Relaxed structures from a DFT study of CCC adsorbed on Ru(10-15)

They can include metastable forms and reference structures, such as a clean host or a free molecule. Learned potentials proposed many of the starting structures, and made any amorphous part.

A slab (C3Ru80), relaxed in rev-vdW-DF2 with the first 40 atoms held:
83
Lattice="12.5651 0 0 -1.1695 10.7792 0 0 0 22.5" pbc="T T F"
Ru 6.883 0.747 6
Ru 6.591 3.442 6
Ru 6.299 6.136 6
Ru 6.006 8.831 6
Ru 0.308 0.034 6.134
Ru 0.016 2.728 6.134
Ru -0.276 5.423 6.134
Ru -0.569 8.118 6.134
Ru 4.544 1.856 6.804
Ru 4.252 4.551 6.804
Ru 3.96 7.246 6.804
Ru 3.667 9.941 6.804
Ru 10.535 1.143 6.937
Ru 10.242 3.838 6.937
Ru 9.95 6.533 6.937
Ru 9.657 9.227 6.937
Ru 2.498 0.271 7.607
Ru 2.205 2.966 7.607
Ru 1.913 5.661 7.607
Ru 1.621 8.355 7.607
Ru 8.196 2.252 7.741
Ru 7.903 4.947 7.741
Ru 7.611 7.642 7.741
Ru 7.318 10.337 7.741
Ru 0.159 1.381 8.411
Ru -0.134 4.075 8.411
Ru -0.426 6.77 8.411
Ru -0.718 9.465 8.411
Ru 6.149 0.667 8.544
Ru 5.857 3.362 8.544
Ru 5.564 6.057 8.544
Ru 5.272 8.752 8.544
Ru 10.385 2.49 9.214
Ru 10.092 5.185 9.214
Ru 9.8 7.88 9.214
Ru 9.508 10.574 9.214
Ru 3.81 1.777 9.348
Ru 3.518 4.471 9.348
Ru 3.225 7.166 9.348
Ru 2.933 9.861 9.348
Ru 8.337 0.909 10.021
Ru 8.059 3.594 9.999
Ru 7.758 6.297 10.009
Ru 7.474 8.992 9.999
Ru 1.764 0.192 10.099
Ru 1.474 2.896 10.103
Ru 1.183 5.58 10.122
Ru 0.891 8.265 10.104
Ru 5.988 2.026 10.815
Ru 5.715 4.704 10.796
Ru 5.419 7.41 10.797
Ru 5.118 10.087 10.816
Ru 11.964 1.302 10.935
Ru 11.675 3.994 10.924
Ru 11.385 6.688 10.922
Ru 11.083 9.376 10.939
Ru 3.948 0.43 11.629
Ru 3.621 3.13 11.639
Ru 3.347 5.817 11.65
Ru 3.039 8.496 11.638
Ru 9.326 5.101 11.746
Ru 9.038 7.796 11.749
Ru 9.618 2.407 11.752
Ru 8.717 10.493 11.755
Ru 1.27 4.229 12.324
Ru 0.98 6.92 12.324
Ru 0.683 9.612 12.35
Ru 1.56 1.537 12.351
Ru 7.54 0.819 12.491
Ru 7.319 3.553 12.462
Ru 6.958 6.208 12.477
Ru 6.741 8.878 12.467
Ru 11.833 2.697 13.082
Ru 11.592 5.35 13.07
Ru 11.264 7.985 13.083
Ru 10.99 10.738 13.118
Ru 5.034 4.605 13.223
Ru 4.736 7.362 13.225
Ru 5.285 1.97 13.283
Ru 4.416 9.99 13.281
C 4.028 0.436 13.767
C 2.659 0.286 13.938
C 1.342 0.144 14.092

A slab (C3Ru80), relaxed in rev-vdW-DF2 with the first 40 atoms held:
83
Lattice="12.5651 0 0 -1.1695 10.7792 0 0 0 22.5" pbc="T T F"
Ru 6.883 0.747 6
Ru 6.591 3.442 6
Ru 6.299 6.136 6
Ru 6.006 8.831 6
Ru 0.308 0.034 6.134
Ru 0.016 2.728 6.134
Ru -0.276 5.423 6.134
Ru -0.569 8.118 6.134
Ru 4.544 1.856 6.804
Ru 4.252 4.551 6.804
Ru 3.96 7.246 6.804
Ru 3.667 9.941 6.804
Ru 10.535 1.143 6.937
Ru 10.242 3.838 6.937
Ru 9.95 6.533 6.937
Ru 9.657 9.227 6.937
Ru 2.498 0.271 7.607
Ru 2.205 2.966 7.607
Ru 1.913 5.661 7.607
Ru 1.621 8.355 7.607
Ru 8.196 2.252 7.741
Ru 7.903 4.947 7.741
Ru 7.611 7.642 7.741
Ru 7.318 10.337 7.741
Ru 0.159 1.381 8.411
Ru -0.134 4.075 8.411
Ru -0.426 6.77 8.411
Ru -0.718 9.465 8.411
Ru 6.149 0.667 8.544
Ru 5.857 3.362 8.544
Ru 5.564 6.057 8.544
Ru 5.272 8.752 8.544
Ru 10.385 2.49 9.214
Ru 10.092 5.185 9.214
Ru 9.8 7.88 9.214
Ru 9.508 10.574 9.214
Ru 3.81 1.777 9.348
Ru 3.518 4.471 9.348
Ru 3.225 7.166 9.348
Ru 2.933 9.861 9.348
Ru 8.329 0.917 10.02
Ru 8.053 3.601 10.015
Ru 7.757 6.301 10.016
Ru 7.448 8.972 10.009
Ru 1.768 0.185 10.125
Ru 1.473 2.885 10.115
Ru 1.19 5.574 10.108
Ru 0.891 8.274 10.121
Ru 5.982 2.029 10.777
Ru 5.711 4.711 10.803
Ru 5.409 7.392 10.772
Ru 5.134 10.111 10.816
Ru 11.97 1.294 10.948
Ru 11.671 3.998 10.943
Ru 11.399 6.695 10.946
Ru 11.1 9.396 10.938
Ru 3.926 0.44 11.638
Ru 3.636 3.118 11.647
Ru 3.354 5.81 11.647
Ru 3.042 8.514 11.64
Ru 9.639 2.444 11.734
Ru 9.338 5.102 11.733
Ru 8.733 10.491 11.704
Ru 9.059 7.78 11.817
Ru 1.591 1.541 12.33
Ru 1.271 4.235 12.326
Ru 1.07 6.884 12.319
Ru 0.703 9.61 12.347
Ru 7.266 3.512 12.468
Ru 6.953 6.22 12.474
Ru 7.563 0.833 12.602
Ru 6.629 8.934 12.572
Ru 11.907 2.668 13.093
Ru 11.618 5.357 13.094
Ru 11.371 8.012 13.123
Ru 10.953 10.772 13.129
Ru 5.324 1.943 13.234
Ru 5.03 4.639 13.233
Ru 4.721 7.333 13.227
Ru 4.361 10.019 13.245
C 9.692 8.923 13.512
C 7.679 10.429 13.588
C 9.027 10.11 13.835

A slab (C3Ru80), relaxed in rev-vdW-DF2 with the first 40 atoms held:
83
Lattice="12.5651 0 0 -1.1695 10.7792 0 0 0 22.5" pbc="T T F"
Ru 6.883 0.747 6
Ru 6.591 3.442 6
Ru 6.299 6.136 6
Ru 6.006 8.831 6
Ru 0.308 0.034 6.134
Ru 0.016 2.728 6.134
Ru -0.276 5.423 6.134
Ru -0.569 8.118 6.134
Ru 4.544 1.856 6.804
Ru 4.252 4.551 6.804
Ru 3.96 7.246 6.804
Ru 3.667 9.941 6.804
Ru 10.535 1.143 6.937
Ru 10.242 3.838 6.937
Ru 9.95 6.533 6.937
Ru 9.657 9.227 6.937
Ru 2.498 0.271 7.607
Ru 2.205 2.966 7.607
Ru 1.913 5.661 7.607
Ru 1.621 8.355 7.607
Ru 8.196 2.252 7.741
Ru 7.903 4.947 7.741
Ru 7.611 7.642 7.741
Ru 7.318 10.337 7.741
Ru 0.159 1.381 8.411
Ru -0.134 4.075 8.411
Ru -0.426 6.77 8.411
Ru -0.718 9.465 8.411
Ru 6.149 0.667 8.544
Ru 5.857 3.362 8.544
Ru 5.564 6.057 8.544
Ru 5.272 8.752 8.544
Ru 10.385 2.49 9.214
Ru 10.092 5.185 9.214
Ru 9.8 7.88 9.214
Ru 9.508 10.574 9.214
Ru 3.81 1.777 9.348
Ru 3.518 4.471 9.348
Ru 3.225 7.166 9.348
Ru 2.933 9.861 9.348
Ru 8.345 0.902 10.014
Ru 8.054 3.6 10.013
Ru 7.754 6.289 10.026
Ru 7.446 8.985 10.002
Ru 1.771 0.197 10.116
Ru 1.477 2.889 10.107
Ru 1.184 5.58 10.109
Ru 0.894 8.273 10.121
Ru 6.01 2.017 10.795
Ru 5.69 4.687 10.774
Ru 5.426 7.408 10.806
Ru 5.103 10.11 10.776
Ru 11.981 1.29 10.948
Ru 11.674 3.997 10.947
Ru 11.091 9.39 10.937
Ru 11.389 6.698 10.957
Ru 3.637 3.134 11.646
Ru 3.346 5.812 11.637
Ru 3.049 8.524 11.637
Ru 3.929 0.422 11.654
Ru 9.628 2.405 11.736
Ru 9.358 5.074 11.737
Ru 8.762 10.511 11.72
Ru 9.06 7.771 11.761
Ru 1.626 1.57 12.315
Ru 1.286 4.226 12.319
Ru 1.042 6.9 12.322
Ru 0.708 9.628 12.329
Ru 7.539 0.836 12.469
Ru 7.26 3.525 12.466
Ru 6.95 6.178 12.574
Ru 6.672 8.954 12.58
Ru 11.915 2.659 13.093
Ru 11.635 5.341 13.098
Ru 11.351 8.084 13.12
Ru 11.01 10.724 13.132
Ru 5.313 1.944 13.226
Ru 5.008 4.631 13.234
Ru 4.652 7.332 13.239
Ru 4.436 10.023 13.227
C 7.808 7.548 13.675
C 8.591 8.649 13.728
C 9.82 9.282 13.775

A slab (C3Ru80), relaxed in rev-vdW-DF2 with the first 40 atoms held:
83
Lattice="12.5651 0 0 -1.1695 10.7792 0 0 0 22.5" pbc="T T F"
Ru 6.883 0.747 6
Ru 6.591 3.442 6
Ru 6.299 6.136 6
Ru 6.006 8.831 6
Ru 0.308 0.034 6.134
Ru 0.016 2.728 6.134
Ru -0.276 5.423 6.134
Ru -0.569 8.118 6.134
Ru 4.544 1.856 6.804
Ru 4.252 4.551 6.804
Ru 3.96 7.246 6.804
Ru 3.667 9.941 6.804
Ru 10.535 1.143 6.937
Ru 10.242 3.838 6.937
Ru 9.95 6.533 6.937
Ru 9.657 9.227 6.937
Ru 2.498 0.271 7.607
Ru 2.205 2.966 7.607
Ru 1.913 5.661 7.607
Ru 1.621 8.355 7.607
Ru 8.196 2.252 7.741
Ru 7.903 4.947 7.741
Ru 7.611 7.642 7.741
Ru 7.318 10.337 7.741
Ru 0.159 1.381 8.411
Ru -0.134 4.075 8.411
Ru -0.426 6.77 8.411
Ru -0.718 9.465 8.411
Ru 6.149 0.667 8.544
Ru 5.857 3.362 8.544
Ru 5.564 6.057 8.544
Ru 5.272 8.752 8.544
Ru 10.385 2.49 9.214
Ru 10.092 5.185 9.214
Ru 9.8 7.88 9.214
Ru 9.508 10.574 9.214
Ru 3.81 1.777 9.348
Ru 3.518 4.471 9.348
Ru 3.225 7.166 9.348
Ru 2.933 9.861 9.348
Ru 8.321 0.891 9.994
Ru 8.035 3.616 10.003
Ru 7.766 6.301 10.018
Ru 7.477 9.007 10.024
Ru 1.773 0.186 10.112
Ru 1.474 2.89 10.119
Ru 1.184 5.588 10.117
Ru 0.881 8.274 10.117
Ru 6.007 2.008 10.813
Ru 5.7 4.722 10.796
Ru 5.414 7.4 10.801
Ru 5.12 10.102 10.799
Ru 12.013 1.278 10.925
Ru 11.705 3.987 10.92
Ru 11.383 6.671 10.956
Ru 11.074 9.38 10.961
Ru 3.931 0.413 11.633
Ru 3.628 3.129 11.644
Ru 3.332 5.814 11.642
Ru 3.05 8.513 11.642
Ru 9.629 2.469 11.663
Ru 9.036 7.812 11.742
Ru 9.301 5.096 11.817
Ru 8.764 10.523 11.845
Ru 1.641 1.512 12.323
Ru 1.301 4.264 12.343
Ru 1.004 6.94 12.331
Ru 0.683 9.608 12.334
Ru 7.194 3.547 12.484
Ru 6.954 6.223 12.481
Ru 6.651 8.875 12.484
Ru 7.505 0.839 12.598
Ru 11.98 2.618 13.069
Ru 11.548 5.301 13.127
Ru 11.321 8.021 13.097
Ru 11.073 10.733 13.107
Ru 5.269 1.944 13.235
Ru 4.995 4.647 13.234
Ru 4.714 7.334 13.233
Ru 4.43 10.026 13.24
C 9.373 1.216 13.299
C 10.084 3.776 13.439
C 10.034 2.404 13.764

A slab (C3Ru80), relaxed in rev-vdW-DF2 with the first 40 atoms held:
83
Lattice="12.5651 0 0 -1.1695 10.7792 0 0 0 22.5" pbc="T T F"
Ru 6.883 0.747 6
Ru 6.591 3.442 6
Ru 6.299 6.136 6
Ru 6.006 8.831 6
Ru 0.308 0.034 6.134
Ru 0.016 2.728 6.134
Ru -0.276 5.423 6.134
Ru -0.569 8.118 6.134
Ru 4.544 1.856 6.804
Ru 4.252 4.551 6.804
Ru 3.96 7.246 6.804
Ru 3.667 9.941 6.804
Ru 10.535 1.143 6.937
Ru 10.242 3.838 6.937
Ru 9.95 6.533 6.937
Ru 9.657 9.227 6.937
Ru 2.498 0.271 7.607
Ru 2.205 2.966 7.607
Ru 1.913 5.661 7.607
Ru 1.621 8.355 7.607
Ru 8.196 2.252 7.741
Ru 7.903 4.947 7.741
Ru 7.611 7.642 7.741
Ru 7.318 10.337 7.741
Ru 0.159 1.381 8.411
Ru -0.134 4.075 8.411
Ru -0.426 6.77 8.411
Ru -0.718 9.465 8.411
Ru 6.149 0.667 8.544
Ru 5.857 3.362 8.544
Ru 5.564 6.057 8.544
Ru 5.272 8.752 8.544
Ru 10.385 2.49 9.214
Ru 10.092 5.185 9.214
Ru 9.8 7.88 9.214
Ru 9.508 10.574 9.214
Ru 3.81 1.777 9.348
Ru 3.518 4.471 9.348
Ru 3.225 7.166 9.348
Ru 2.933 9.861 9.348
Ru 8.329 0.904 9.997
Ru 8.063 3.595 10.028
Ru 7.765 6.296 10.011
Ru 7.476 8.997 10.03
Ru 1.767 0.186 10.108
Ru 1.472 2.892 10.107
Ru 1.185 5.58 10.113
Ru 0.892 8.277 10.112
Ru 5.989 2.016 10.791
Ru 5.708 4.72 10.793
Ru 5.413 7.394 10.798
Ru 5.119 10.095 10.789
Ru 11.383 6.688 10.941
Ru 11.999 1.302 10.966
Ru 11.678 3.984 10.95
Ru 11.091 9.392 10.951
Ru 3.923 0.42 11.631
Ru 3.633 3.131 11.632
Ru 3.354 5.825 11.632
Ru 3.058 8.497 11.631
Ru 9.339 5.098 11.742
Ru 9.046 7.802 11.742
Ru 9.636 2.454 11.765
Ru 8.769 10.448 11.766
Ru 1.647 1.544 12.303
Ru 1.31 4.249 12.328
Ru 0.985 6.923 12.321
Ru 0.731 9.601 12.328
Ru 7.225 3.543 12.473
Ru 6.969 6.21 12.477
Ru 6.649 8.869 12.475
Ru 7.418 0.807 12.582
Ru 11.616 5.361 13.09
Ru 11.326 8.034 13.09
C 9.239 1.002 13.227
Ru 5.274 1.954 13.237
Ru 12.04 2.687 13.176
Ru 5.012 4.641 13.229
Ru 4.728 7.322 13.237
Ru 4.401 10.003 13.234
Ru 11.171 10.738 13.175
C 10.321 1.119 14.016
C 11.53 1.249 14.529
